Relaxed structures: amorphous SiO2/HfO2 with an oxide layer of 50% Rb and 50% Y

Each slab has the added oxide between SiO2 below and HfO2 above. Learned potentials melted, quenched and relaxed it. DFT then relaxed only its middle, for up to 12 steps.

A slab (Hf24O104Rb4Si24Y4), relaxed in r2SCAN:
160
Lattice="10.5 0 0 0 10.5 0 0 0 29" pbc="T T F"
O 3.55 8.438 5.012
O 6.117 7.909 5.073
O 8.722 7.001 5.244
O 0.806 8.001 5.206
O 2.307 5.9 5.453
Si 2.321 7.546 5.634
O 5.354 0.035 5.671
O 6.654 5.325 5.714
Si 4.986 8.916 5.698
Si 7.18 6.887 5.804
O 6.625 2.439 6.075
Si 10.06 7.42 6.11
O 7.717 10.283 6.539
Si 6.469 0.862 6.596
O 0.992 3.598 6.647
Si 6.401 3.985 6.656
Si 1.484 5.181 6.701
O 0.138 6.085 6.871
O 4.889 4.062 7.226
O 2.421 7.739 7.248
O 9.618 8.591 7.162
O 7.299 7.582 7.289
O 4.834 8.659 7.304
Si 8.091 9.01 7.527
O 7.447 4.266 7.856
O 2.571 5.163 7.927
Si 1.266 2.675 7.981
O 0.709 1.144 8.094
Si 3.432 8.661 8.099
O 2.777 10.134 8.091
O 6.251 1.048 8.22
O 2.889 2.609 8.173
Si 3.678 4.028 8.293
Si 1.546 0.084 9.021
O 7.78 9.467 9.011
O 9.357 5.478 9.234
O 0.68 3.436 9.278
Si 7.917 4.713 9.292
Si 6.869 0.224 9.496
O 0.435 9.492 9.524
O 3.345 8.4 9.736
O 4.051 4.273 9.85
O 8.595 3.404 10.065
Si 10.032 4.211 10.054
O 6.781 5.419 10.138
O 5.551 10.186 10.229
O 2.42 0.37 10.399
O 7.833 0.783 10.687
O 0.354 7.089 10.721
O 5.826 7.679 10.907
Si 0.267 8.688 10.933
Si 2.935 9.421 11.01
Si 3.762 4.548 11.45
O 0.016 4.612 11.52
Si 6.307 6.249 11.456
Si 5.626 9.159 11.478
O 2.43 5.496 11.676
O 9.432 9.239 11.736
O 1.607 8.966 11.834
Si 0.871 5.98 11.851
O 5.001 5.461 11.984
Si 8.235 10.415 12.049
O 4.135 9.329 12.104
O 3.763 3.155 12.266
O 6.92 9.459 12.413
Rb 7.346 3.257 12.469
O 7.422 6.379 12.58
O 0.424 6.594 13.242
O 8.546 0.832 13.269
O 5.568 1.401 13.53
Si 4.336 2.439 13.695
Y 8.953 7.434 13.749
Rb 0.516 0.784 14.432
O 4.975 3.797 14.419
O 3.141 1.733 14.502
Rb 2.474 6.673 15.02
Rb 5.734 7.24 14.979
O 7.573 3.185 15.081
O 8.552 9.159 15.131
Y 7.019 0.629 15.175
Si 6.089 3.627 15.627
O 8.767 6.513 15.604
O 5.529 9.717 15.98
Y 3.602 0.303 16.106
O 1.964 9.319 16.127
O 0.666 5.161 16.229
O 5.617 2.192 16.327
Y 9.196 4.157 16.353
O 6.155 5.067 16.366
O 10.321 2.325 16.588
Hf 8.824 8.117 16.862
O 7.215 7.615 17.736
O 7.256 0.434 17.846
O 10.381 7.346 17.819
O 7.566 3.487 17.936
Hf 1.177 9.022 17.945
O 1.988 0.607 17.998
Hf 1.066 5.642 18.044
O 2.346 7.278 17.961
O 4.633 0.443 18.087
O 2.175 3.799 18.09
O 4.9 7.353 18.084
O 9.718 9.757 18.141
Hf 0.796 2.294 18.27
O 4.948 3.889 18.294
Hf 5.872 9.194 18.308
Hf 5.913 2.115 18.424
Hf 6.017 5.654 18.397
O 10.043 4.402 18.591
Hf 8.481 0.265 19.472
O 9.742 1.908 19.5
Hf 3.473 7.34 19.648
Hf 3.279 0.443 19.677
Hf 8.521 3.696 19.662
Hf 3.439 3.891 19.689
O 4.442 9.158 19.797
O 4.507 2.085 19.942
O 7.306 5.343 19.914
O 4.574 5.662 19.913
O 1.897 9.144 19.892
O 7.125 9.333 19.939
O 2.004 5.609 20.031
O 7.235 2.013 20.051
O 1.974 2.127 20.112
O 3.129 0.333 21.725
O 8.381 0.335 21.729
O 3.126 3.843 21.731
O 8.375 3.84 21.729
O 3.127 7.332 21.729
O 8.375 7.337 21.729
O 0.601 0.336 21.927
O 5.852 0.334 21.917
O 0.596 3.836 21.92
O 5.846 3.837 21.923
O 0.597 7.335 21.92
O 5.848 7.335 21.925
Hf 1.713 2.087 22.21
Hf 6.964 2.087 22.205
Hf 1.716 5.586 22.212
Hf 6.965 5.586 22.211
Hf 1.716 9.084 22.207
Hf 6.968 9.085 22.211
Hf 4.381 0.333 23.309
Hf 9.628 0.334 23.316
Hf 4.378 3.835 23.316
Hf 9.627 3.836 23.314
Hf 4.378 7.334 23.317
Hf 9.629 7.335 23.314
O 0.272 2.087 23.739
O 3.081 2.088 23.68
O 5.523 2.083 23.73
O 8.329 2.089 23.682
O 0.276 5.583 23.737
O 3.083 5.593 23.69
O 5.527 5.582 23.741
O 8.333 5.593 23.687
O 0.278 9.083 23.737
O 3.085 9.086 23.679
O 5.528 9.087 23.738
O 8.335 9.087 23.686

A slab (Hf24O104Rb4Si24Y4), relaxed in r2SCAN:
160
Lattice="10.5 0 0 0 10.5 0 0 0 29" pbc="T T F"
O 10.174 3.996 5.064
O 0.719 6.55 5.132
O 10.313 9.225 5.224
O 7.575 3.194 5.366
O 2.319 4.42 5.442
O 6.128 1.006 5.542
O 9.475 1.37 5.455
O 4.923 3.544 5.716
Si 0.816 5 5.696
Si 9.132 2.937 5.772
Si 0.765 8.012 5.835
O 2.261 8.677 5.896
Si 6.217 2.586 6.043
O 4.152 6.164 5.984
Si 10.264 0.127 6.109
O 5.412 8.695 6.119
Si 3.755 4.588 6.215
O 3.888 0.28 6.295
O 1.303 0.606 6.325
Si 5.433 10.312 6.436
Si 2.505 10.096 6.698
Si 4.936 7.294 6.861
O 0.504 5.069 7.294
O 6.242 6.45 7.308
O 9.269 3.171 7.376
O 0.287 7.834 7.38
O 9.679 10.195 7.572
O 6.409 2.52 7.668
O 8.171 8.088 7.729
O 3.454 4.271 7.779
O 6.099 10.469 7.919
Si 9.619 8.668 8.13
Si 9.75 4.507 8.162
O 4.032 7.667 8.165
O 8.523 5.543 8.288
Si 7.463 6.754 8.301
O 2.544 9.824 8.29
Si 6.594 1.3 8.729
O 8.248 1.215 9.154
Si 3.13 8.643 9.213
Si 3.319 4.478 9.382
O 10.371 4.332 9.609
O 9.696 8.165 9.662
O 2.348 3.18 9.845
O 6.82 6.803 9.777
O 4.87 4.798 9.884
O 1.769 8.247 10.025
O 5.968 1.361 10.231
O 2.542 5.645 10.22
Si 9.308 1.009 10.417
O 4.086 9.206 10.372
O 10.485 10.366 10.362
Si 0.849 3.42 10.526
Si 0.361 8.802 10.615
Si 5.809 5.922 10.72
O 10.32 2.221 10.848
Rb 9.119 5.9 11.549
O 6.336 9.488 11.548
Si 6.626 0.589 11.607
O 8.262 0.737 11.634
O 5.031 7.099 11.552
O 6.663 4.988 11.685
Si 4.896 8.722 11.697
O 1.091 4.281 11.885
Si 2.375 5.351 11.868
O 0.047 8.28 12.09
Y 5.429 3.405 12.47
O 3.619 4.599 12.505
O 2.061 6.733 12.587
O 5.984 1.355 12.821
O 4.281 9.197 13.113
Si 0.805 7.479 13.36
O 10.343 6.337 13.959
O 1.325 8.598 14.343
O 5.574 4.018 14.458
Si 4.417 8.974 14.762
O 4.441 7.349 14.92
Rb 1.416 1.553 15.132
Hf 4.297 5.343 15.134
O 2.489 4.7 15.304
Rb 7.251 1.891 15.421
Rb 7.914 7.901 15.367
O 5.698 9.69 15.506
O 3.3 9.746 15.705
Y 0.434 5.099 15.844
O 9.991 10.135 16.296
O 9.923 3.282 16.36
Y 1.205 8.845 16.463
O 10.455 7.098 16.674
O 4.984 5.219 16.977
Hf 4.732 9.986 17.374
O 5.173 1.489 17.587
O 5.624 8.177 17.709
O 2.614 2.014 17.86
O 8.173 1.574 17.954
O 3.031 8.394 17.988
Hf 4.101 3.313 18.139
O 0.278 5.005 18.134
O 8.295 5.163 18.104
O 8.293 8.427 18.082
Hf 9.295 10.344 18.122
O 2.972 5.079 18.234
Hf 9.61 3.175 18.336
Hf 4.328 6.724 18.349
Hf 9.62 6.779 18.497
O 0.36 9.046 18.645
O 0.087 1.273 18.689
O 5.721 3.593 19.288
O 5.613 10.057 19.333
Y 6.684 1.506 19.537
Hf 1.791 1.672 19.636
Hf 6.9 8.5 19.557
Hf 1.621 5.027 19.699
Hf 7.112 5 19.696
O 5.789 6.608 19.68
Hf 1.901 8.484 19.731
O 0.562 3.326 19.91
O 0.596 6.803 19.89
O 3.161 3.252 20.079
O 8.289 3.335 20.105
O 3.141 6.814 20.128
O 8.196 10.181 20.057
O 2.688 10.336 20.112
O 8.303 6.8 20.17
O 1.872 1.549 21.79
O 7.123 1.551 21.795
O 1.864 5.035 21.793
O 7.114 5.035 21.795
O 1.871 8.539 21.792
O 7.123 8.539 21.793
O 4.398 1.544 21.988
O 9.647 1.541 21.985
O 4.39 5.043 21.994
O 9.64 5.037 21.989
O 4.393 8.54 21.988
O 9.647 8.536 21.981
Hf 3.277 3.292 22.28
Hf 8.524 3.288 22.281
Hf 3.277 6.79 22.28
Hf 8.528 6.787 22.277
Hf 3.282 10.294 22.276
Hf 8.534 10.288 22.275
Hf 0.614 1.54 23.373
Hf 5.865 1.543 23.377
Hf 0.609 5.036 23.377
Hf 5.861 5.041 23.381
Hf 0.613 8.536 23.373
Hf 5.863 8.54 23.375
O 1.901 6.788 23.748
O 7.153 6.788 23.746
O 1.905 10.292 23.741
O 7.156 10.293 23.742
O 1.901 3.289 23.751
O 4.71 3.292 23.809
O 7.15 3.292 23.756
O 9.959 3.287 23.807
O 4.712 6.795 23.81
O 9.962 6.789 23.805
O 4.716 10.292 23.803
O 9.966 10.286 23.8

A slab (Hf24O104Rb4Si24Y4), relaxed in r2SCAN:
160
Lattice="10.5 0 0 0 10.5 0 0 0 29" pbc="T T F"
O 3.506 0.895 5.092
O 6.03 0.002 5.219
O 0.724 1.404 5.242
O 8.492 1.073 5.32
O 3.828 8.836 5.531
Si 4.524 10.298 5.755
Si 2.151 1.126 5.974
Si 9.848 1.529 6.099
O 7.426 4.479 6.148
O 1.508 7.546 6.092
Si 7.138 0.727 6.165
O 4.62 3.964 6.204
O 1.972 4.996 6.301
O 9.909 5.659 6.382
O 9.697 3.078 6.506
Si 2.565 8.672 6.575
O 6.497 2.115 6.735
O 1.912 10.171 6.696
Si 6.124 3.7 6.807
Si 0.924 6.165 6.766
O 2.488 2.455 6.87
Si 3.104 3.962 6.871
Si 8.919 4.444 6.854
O 7.571 10.186 7.348
O 4.598 0.019 7.393
O 9.974 0.565 7.412
O 3.237 8.404 8.049
Si 8.942 10.105 8.23
O 3.309 4.565 8.336
O 0.801 6.593 8.335
O 6.092 4.233 8.35
O 8.658 4.427 8.472
O 9.435 8.549 8.465
Si 4.135 9.627 8.678
O 5.569 9.242 9.304
Si 7.319 4.242 9.399
Si 10.4 7.518 9.357
O 8.215 0.014 9.643
O 3.265 0.022 9.669
O 2.245 2.524 9.706
Si 3.376 3.742 9.794
O 7.289 2.757 10.046
Rb 10.001 2.624 10.054
O 4.711 2.887 10.184
O 9.558 6.429 10.153
Si 6.746 9.917 10.215
Si 2.316 1.056 10.44
O 0.787 0.394 10.457
O 0.681 8.384 10.51
O 7.404 5.258 10.647
O 3.098 4.839 10.915
O 6.057 0.674 10.963
Si 6.008 2.288 10.965
O 7.116 8.653 11.117
Si 8.791 5.756 11.409
Si 0.326 9.655 11.497
O 2.832 1.296 11.945
O 9.645 4.51 11.999
O 9.335 9.428 12.115
O 6.209 2.851 12.436
Si 3.095 5.109 12.549
O 8.533 6.922 12.488
Si 8.014 8.484 12.46
O 0.594 2.324 12.807
O 1.135 10.107 12.821
O 1.557 4.8 12.998
O 3.622 6.55 12.962
Si 1.731 1.151 13.172
Si 0.18 3.906 13.231
O 4.053 3.992 13.273
Si 5.638 3.782 13.664
O 7.087 8.757 13.713
O 6.434 5.216 13.808
Y 5.319 7.201 14.181
O 2.263 1.093 14.638
O 10.062 4.069 14.641
Rb 10.129 6.864 15.01
O 5.909 3.13 15.097
Rb 10.321 0.043 15.661
O 4.92 8.701 15.655
Rb 2.321 4.811 15.826
O 5.113 5.96 16.028
Hf 6.701 4.869 16.061
Y 6.72 9.967 16.093
Y 3.157 10.056 16.125
O 1.693 8.402 16.235
O 8.509 8.825 16.224
O 4.972 0.88 16.336
O 7.79 6.289 16.716
O 7.143 1.079 17.78
Hf 4.929 2.122 17.83
O 6.687 3.742 17.812
O 10.352 6.539 17.85
Y 4.873 7.506 17.753
O 2.922 1.059 17.868
O 3.023 6.324 17.911
O 3.297 3.538 18.037
Hf 8.648 7.818 17.97
O 6.678 8.849 18.037
O 10.281 1.238 18.084
O 3.339 9.008 18.111
O 10.321 9.045 18.143
O 10.301 3.703 18.154
Hf 1.522 7.748 18.202
Hf 8.603 2.324 18.523
Hf 1.491 2.399 18.583
O 5.053 0.967 19.42
O 5.165 6.125 19.384
O 8.321 6.17 19.413
Hf 3.284 5.05 19.518
Hf 10.223 5.231 19.492
Hf 6.76 10.182 19.602
Hf 3.295 10.284 19.646
Hf 6.696 4.907 19.665
Hf 10.282 10.304 19.658
O 1.471 6.199 19.8
O 8.513 0.973 19.949
O 1.521 0.997 19.988
O 8.448 3.659 20.039
O 8.499 8.937 19.96
O 1.565 8.961 20.017
O 1.603 3.706 20.07
O 5.035 3.683 20.07
O 5.035 9.053 20.124
O 3.264 4.852 21.714
O 6.768 4.851 21.709
O 10.278 4.851 21.713
O 3.272 10.1 21.721
O 6.776 10.101 21.723
O 10.277 10.102 21.717
O 3.275 2.324 21.914
O 6.779 2.326 21.911
O 10.278 2.325 21.916
O 3.271 7.576 21.915
O 6.773 7.575 21.906
O 10.271 7.576 21.909
Hf 1.526 3.442 22.202
Hf 5.025 3.441 22.195
Hf 8.529 3.44 22.198
Hf 1.521 8.693 22.202
Hf 5.023 8.693 22.205
Hf 8.524 8.693 22.201
Hf 3.277 0.856 23.305
Hf 6.778 0.858 23.305
Hf 10.277 0.854 23.305
Hf 3.269 6.103 23.299
Hf 6.77 6.105 23.294
Hf 10.271 6.107 23.299
O 1.528 2.005 23.732
O 5.029 2.005 23.725
O 8.527 2.006 23.732
O 1.522 4.813 23.676
O 5.019 4.812 23.664
O 8.522 4.815 23.665
O 1.518 7.255 23.729
O 5.023 7.253 23.727
O 8.519 7.255 23.726
O 1.524 10.062 23.677
O 5.026 10.063 23.678
O 8.531 10.062 23.675

A slab (Hf24O104Rb4Si24Y4), relaxed in r2SCAN:
160
Lattice="10.5 0 0 0 10.5 0 0 0 29" pbc="T T F"
O 4.682 3.587 5.115
O 3.889 1.062 5.199
O 7.399 4.626 5.227
O 5.248 6.187 5.192
O 4.439 8.883 5.289
O 0.279 1.008 5.631
O 2.062 2.992 5.552
Si 5.783 4.693 5.61
Si 3.622 2.554 5.838
O 9.86 3.636 5.803
O 8.658 9.953 5.888
O 9.553 6.292 5.961
Si 5.192 7.603 5.987
Si 4.602 10.347 5.996
Si 0.587 2.57 6.123
Si 8.778 4.847 6.127
O 6.201 0.14 6.164
O 6.732 8.081 6.264
O 0.325 8.695 6.398
Si 10.162 10.208 6.429
Si 7.301 9.563 6.666
Si 10.303 7.266 7.052
O 5.727 4.439 7.203
O 4.367 7.405 7.357
O 3.867 2.398 7.458
O 4.069 10.345 7.541
O 0.714 2.523 7.739
O 8.222 4.952 7.674
O 1.017 6.368 7.668
O 10.142 0.188 7.983
O 9.318 7.638 8.297
O 7.586 9.566 8.269
Si 6.739 4.906 8.36
Si 4.22 1.172 8.483
Si 10.347 1.604 8.75
Si 4.479 6.776 8.831
O 8.841 2.194 8.87
O 5.924 6.074 9.034
O 3.168 5.899 9.132
Si 1.693 6.6 9.138
O 5.669 1.182 9.192
Si 8.505 8.72 9.233
O 7.032 3.905 9.633
O 1.925 8.167 9.566
O 3.149 1.218 9.698
O 4.736 7.897 10.019
O 7.428 7.868 10.059
O 0.407 1.191 10.215
Si 8.137 2.82 10.192
O 0.748 5.994 10.314
O 9.216 9.656 10.308
Si 5.994 0.871 10.758
Si 6.078 8.237 10.882
Rb 8.593 5.917 11.034
O 7.331 1.706 11.08
O 9.289 3.406 11.119
Si 2.135 8.644 11.144
O 6.16 9.813 11.112
Si 10.259 10.495 11.233
Si 3.256 0.913 11.323
O 3.265 9.756 11.402
O 4.797 1.371 11.721
O 0.782 9.331 11.66
Si 1.269 5.985 11.901
O 2.327 7.246 11.995
O 6.207 7.291 12.202
O 2.222 1.638 12.261
O 1.786 4.551 12.268
Y 0.389 2.765 12.417
O 9.769 0.832 12.475
O 10.46 6.284 12.81
Si 6.992 7.258 13.685
O 8.058 5.915 13.863
O 7.922 8.52 13.885
Rb 7.665 0.745 14.155
Rb 4.064 4.871 14.165
Si 9.72 5.726 14.169
O 10.056 4.108 14.37
O 5.852 7.073 14.811
O 10.234 6.688 15.352
O 3.011 9.039 15.522
O 2.83 6.471 15.993
Hf 1.397 8.056 16.139
Y 8.461 8.348 16.066
O 10.33 9.329 16.104
Hf 4.67 8.165 16.185
O 6.396 9.364 16.282
O 9.453 1.295 16.371
Y 10.443 3.077 16.43
Rb 6.607 4.996 16.815
O 4.776 6.782 17.586
O 1.468 1.539 17.673
O 4.225 4.073 17.714
O 8.94 4.053 17.701
O 8.616 6.92 17.731
Hf 10.208 0.161 17.85
O 1.043 6.934 17.82
O 1.192 4.329 17.88
Hf 3.007 5.654 17.907
O 1.54 9.408 17.877
O 4.496 9.393 17.906
O 8.373 9.584 17.973
Hf 6.413 10.492 18.067
O 4.847 1.379 18.25
Hf 3.056 0.329 18.443
O 7.429 1.649 18.43
Hf 10.043 5.688 18.429
O 10.049 1.825 19.268
Hf 8.337 3.024 19.432
Hf 4.623 3.105 19.404
Hf 1.298 2.945 19.498
O 2.903 6.919 19.504
Hf 8.305 8.126 19.534
Y 4.909 7.844 19.554
Hf 1.306 8.194 19.581
O 6.823 6.936 19.719
O 2.941 1.796 19.823
O 6.488 3.902 19.848
O 10.184 9.608 19.849
O 2.978 4.321 19.946
O 10.051 7.012 19.934
O 6.553 9.607 19.866
O 10.07 4.324 20.011
O 2.907 9.602 20.027
O 1.285 3.162 21.634
O 4.784 3.161 21.633
O 8.279 3.163 21.636
O 1.295 8.412 21.63
O 4.796 8.411 21.635
O 8.29 8.414 21.631
O 1.287 0.441 21.824
O 4.789 0.44 21.831
O 8.287 0.444 21.828
O 1.289 5.69 21.828
O 4.791 5.691 21.83
O 8.29 5.691 21.829
Hf 3.038 4.577 22.115
Hf 6.538 4.576 22.118
Hf 10.037 4.577 22.117
Hf 3.038 9.827 22.114
Hf 6.539 9.827 22.117
Hf 10.037 9.829 22.11
Hf 1.285 1.913 23.217
Hf 4.785 1.915 23.219
Hf 8.285 1.913 23.221
Hf 1.292 7.165 23.216
Hf 4.793 7.164 23.22
Hf 8.292 7.164 23.218
O 3.033 0.769 23.64
O 6.536 0.766 23.645
O 10.037 0.766 23.641
O 3.034 3.212 23.591
O 6.528 3.209 23.594
O 10.03 3.209 23.59
O 3.04 6.021 23.64
O 6.542 6.017 23.645
O 10.042 6.018 23.644
O 3.043 8.463 23.591
O 6.544 8.46 23.593
O 10.041 8.46 23.583

A slab (Hf24O104Rb4Si24Y4), relaxed in r2SCAN:
160
Lattice="10.5 0 0 0 10.5 0 0 0 29" pbc="T T F"
O 6.337 0.711 5.147
O 6.951 3.549 5.077
O 4.456 2.57 5.448
O 8.089 6.135 5.403
O 9.718 8.455 5.459
Si 6.037 2.273 5.588
O 7.079 8.586 5.629
O 1.895 8.942 5.611
O 0.237 0.528 5.754
Si 7.242 4.876 6.049
Si 8.378 7.651 5.995
O 2.039 2.406 6.084
O 3.613 6.975 6.138
Si 0.393 9.435 6.053
O 4.548 9.423 6.118
Si 6.135 9.835 6.068
O 5.799 5.492 6.443
Si 3.227 8.515 6.466
O 9.952 2.892 6.575
Si 0.662 1.818 6.66
Si 3.451 2.865 6.703
O 3.433 4.455 6.985
Si 4.321 5.8 7.009
O 6.229 2.314 7.186
O 8.01 4.345 7.394
O 8.595 7.397 7.582
O 6.647 10.227 7.566
O 0.296 9.447 7.666
Si 8.977 3.139 7.858
O 2.76 8.645 8.04
O 3.767 2.085 8.12
Si 6.831 1.205 8.187
O 0.946 1.65 8.271
O 8.358 1.677 8.289
O 4.397 6.359 8.505
Si 1.286 8.733 8.727
O 0.512 7.299 8.904
Si 9.376 7.219 8.995
O 9.784 3.51 9.188
O 6.004 1.892 9.482
O 5.442 8.473 9.47
Si 4.372 1.8 9.584
Si 0.624 0.82 9.687
O 9.318 5.879 9.864
Si 4.887 6.976 9.939
O 8.844 8.453 9.872
O 1.343 9.845 9.888
O 9.591 0.508 10.142
O 4.317 0.285 10.185
Si 9.971 4.483 10.465
Si 5.505 9.677 10.519
O 7.046 10.287 10.462
O 3.612 2.875 10.578
Si 8.602 9.829 10.644
O 5.952 6.144 10.724
O 1.166 4.341 10.771
O 1.297 1.708 10.853
O 3.591 7.393 10.942
Si 2.089 3.066 11.222
Rb 6.507 3.775 11.547
O 9.192 4.234 11.791
O 5.237 9.131 12.02
O 8.913 9.438 12.179
Rb 0.807 7.002 12.297
Si 3.924 8.155 12.394
O 2.667 9.068 12.849
O 2.308 2.913 12.851
Rb 7.197 7.095 13.083
O 4.371 7.114 13.522
O 0.104 0.449 13.596
Si 9.172 10.261 13.575
O 7.924 0.809 13.716
Y 2.238 0.418 13.856
Rb 9.669 3.066 13.993
O 1.979 5.287 14.171
Si 2.431 3.765 14.317
O 4.578 0.21 14.471
O 9.061 9.082 14.689
O 3.991 3.785 14.808
Hf 6.363 1.044 14.966
O 1.605 2.833 15.357
Y 3.766 6.14 15.353
O 6.816 2.872 15.806
O 2.193 10.2 15.92
O 7.62 7.493 16.144
Si 8.338 8.927 16.161
O 7.224 10.184 16.163
O 4.757 7.97 16.314
Hf 4.07 9.812 16.362
O 9.739 3.557 16.576
O 5.235 1.037 16.662
O 5.314 5.324 16.745
Y 4.62 3.24 16.911
O 2.334 5.158 17.141
O 9.465 9.19 17.312
Hf 1.126 3.38 17.426
Hf 8.033 3.437 17.352
Hf 6.246 6.884 17.603
O 2.82 2.121 17.687
Y 0.949 10.226 17.939
O 8.086 1.543 18.032
O 2.271 8.341 17.954
O 7.766 5.325 18.057
Hf 6.418 0.352 18.286
O 7.014 8.848 18.297
O 0.259 1.815 18.426
Hf 1.4 6.474 18.426
O 4.493 9.999 18.431
O 0.249 4.785 18.693
O 5.322 2.19 18.89
O 10.08 7.192 19.024
O 4.918 7.254 19.039
Hf 8.684 8.689 19.407
Hf 3.449 1.772 19.588
Hf 3.578 8.505 19.589
Hf 9.047 5.417 19.685
O 10.063 10.147 19.673
Hf 9.275 1.487 19.773
O 8.498 3.443 19.755
O 2.426 10.459 19.908
O 7.561 0.088 20.02
O 2.353 3.296 19.989
O 2.335 6.892 20.042
O 7.742 6.956 20.051
O 0.529 1.681 21.604
O 5.777 1.681 21.611
O 0.529 5.182 21.605
O 5.778 5.181 21.611
O 0.529 8.68 21.606
O 5.779 8.68 21.61
O 3.056 1.676 21.806
O 8.304 1.676 21.806
O 3.056 5.176 21.804
O 8.305 5.177 21.805
O 3.057 8.676 21.802
O 8.307 8.675 21.806
Hf 1.944 3.426 22.089
Hf 7.192 3.426 22.095
Hf 1.943 6.926 22.088
Hf 7.193 6.926 22.095
Hf 1.944 10.426 22.09
Hf 7.193 10.425 22.095
Hf 4.529 1.675 23.195
Hf 9.781 1.675 23.19
Hf 4.528 5.175 23.195
Hf 9.78 5.176 23.191
Hf 4.528 8.674 23.194
Hf 9.781 8.674 23.192
O 0.576 3.427 23.561
O 3.383 3.427 23.617
O 5.825 3.428 23.569
O 8.636 3.426 23.617
O 0.577 6.929 23.563
O 3.383 6.926 23.616
O 5.824 6.929 23.569
O 8.635 6.925 23.619
O 0.576 10.43 23.562
O 3.384 10.426 23.617
O 5.824 10.428 23.567
O 8.636 10.425 23.618

A slab (Hf24O104Rb4Si24Y4), relaxed in r2SCAN:
160
Lattice="10.5 0 0 0 10.5 0 0 0 29" pbc="T T F"
O 7.549 8.555 5.024
O 9.002 6.321 5.206
O 10.416 8.448 5.161
O 5.518 10.246 5.369
O 6.22 2.295 5.556
Si 8.935 7.883 5.566
O 3.552 1.296 5.666
O 8.865 1.651 5.749
O 2.024 6.709 5.818
O 2.268 9.375 5.778
O 0.997 1.225 5.894
Si 5.123 1.172 6.046
O 8.237 4.099 6.016
O 0.493 4.634 5.964
Si 1.264 8.144 6.065
Si 6.49 9.203 6.103
Si 9.44 5.14 6.234
Si 2.34 0.419 6.3
Si 7.66 2.62 6.268
Si 10.136 1.412 6.719
Si 1.809 5.321 6.685
O 3.163 4.462 6.987
O 5.609 8.139 6.959
O 8.773 8.165 7.174
O 7.305 10.165 7.152
O 9.89 0.076 7.598
O 0.75 8.021 7.614
O 5.156 1.197 7.684
O 10.246 2.674 7.748
O 9.471 5.821 7.712
O 2.434 0.303 7.91
O 7.465 2.416 7.872
Si 8.641 9.618 7.876
O 1.423 5.681 8.238
O 5.323 3.706 8.384
Si 4.047 4.688 8.379
O 4.529 6.225 8.39
Si 0.167 6.698 8.41
Si 5.025 7.752 8.435
Si 6.013 2.256 8.581
O 3.753 8.69 8.851
Si 3.126 10.145 9.238
Si 9.959 2.775 9.33
O 6.183 7.941 9.522
O 8.355 9.476 9.454
O 3.201 4.408 9.691
O 9.194 3.935 9.943
O 10.275 6.91 9.921
O 4.338 0.305 10.033
O 6.351 1.827 10.069
O 0.074 1.584 10.183
O 1.902 10.153 10.365
Si 7.264 8.746 10.457
O 2.565 2.135 10.745
Si 5.55 0.762 11.018
Si 1.404 1.075 11.03
Rb 2.315 7.13 10.99
Si 2.896 3.69 11.107
Y 8.674 5.688 11.272
O 6.481 9.942 11.252
O 1.425 4.288 11.51
O 7.919 7.747 11.484
O 4.035 3.956 12.145
O 7.124 4.515 12.208
O 5.112 1.457 12.347
O 1.042 0.968 12.604
O 10.003 5.425 12.945
Si 0.915 4.707 13.01
Hf 5.808 3.411 13.092
Rb 9.321 9.431 13.364
O 2.08 5.722 13.487
O 0.864 3.342 13.898
Rb 4.492 9.764 13.949
Si 1.151 1.748 14.088
O 7.042 2.1 14.09
Si 2.611 6.835 14.545
O 4.184 7.066 14.476
O 1.653 8.152 14.483
O 2.605 1.527 14.742
O 5.491 4.341 14.769
O 10.486 1.15 15.033
Rb 8.328 4.662 15.205
O 7.175 10.117 15.222
Si 6.866 1.216 15.417
O 5.297 1.268 15.963
O 9.475 7.868 16.001
O 2.318 6.293 16.07
Y 4.709 5.689 16.186
O 8.04 1.784 16.44
Hf 0.856 7.862 16.391
Hf 3.477 1.835 16.543
Y 7.688 8.745 16.788
Hf 9.913 1.537 16.927
O 6.594 6.877 17.033
O 1.252 9.633 17.15
O 1.394 2.36 17.325
O 4.087 3.524 17.282
O 9.511 0.019 18.178
O 3.356 0.621 18.168
O 9.649 3.168 18.235
O 0.785 6.862 18.179
O 4.43 6.484 18.304
O 6.56 3.401 18.398
O 6.565 10.166 18.443
Hf 6.342 6.733 19.043
O 8.171 8.102 19.02
Hf 1.426 10.076 19.037
Hf 1.098 3.29 19.116
Hf 4.725 3.425 19.237
O 2.794 4.277 19.399
O 8.117 5.552 19.352
Hf 4.72 10.191 19.372
Hf 8.111 3.464 19.49
Y 2.753 6.612 19.517
Hf 9.724 6.814 19.455
O 2.972 8.928 19.487
Hf 8.198 10.248 19.65
O 0.906 1.447 19.915
O 5.157 1.561 19.995
O 0.269 5.032 19.983
O 5.62 8.406 20.016
O 0.238 8.638 19.991
O 8.003 1.582 20.115
O 5.582 5.058 20.055
O 4.202 3.283 21.593
O 9.454 3.286 21.584
O 4.204 6.779 21.593
O 9.455 6.778 21.583
O 4.207 10.279 21.591
O 9.458 10.278 21.583
O 1.482 3.274 21.785
O 6.729 3.278 21.788
O 1.482 6.774 21.787
O 6.731 6.777 21.789
O 1.485 10.275 21.782
O 6.732 10.277 21.784
Hf 0.372 1.523 22.067
Hf 5.619 1.527 22.077
Hf 0.369 5.025 22.07
Hf 5.617 5.028 22.078
Hf 0.372 8.523 22.068
Hf 5.62 8.528 22.077
Hf 2.953 3.273 23.177
Hf 8.207 3.277 23.171
Hf 2.954 6.773 23.177
Hf 8.208 6.775 23.172
Hf 2.954 10.273 23.175
Hf 8.208 10.276 23.169
O 4.25 1.527 23.549
O 9.502 1.529 23.537
O 9.501 5.03 23.544
O 4.25 8.526 23.548
O 9.502 8.526 23.54
O 1.808 1.522 23.599
O 7.063 1.526 23.598
O 1.807 5.022 23.6
O 4.248 5.028 23.552
O 7.06 5.027 23.602
O 1.808 8.525 23.599
O 7.062 8.528 23.599
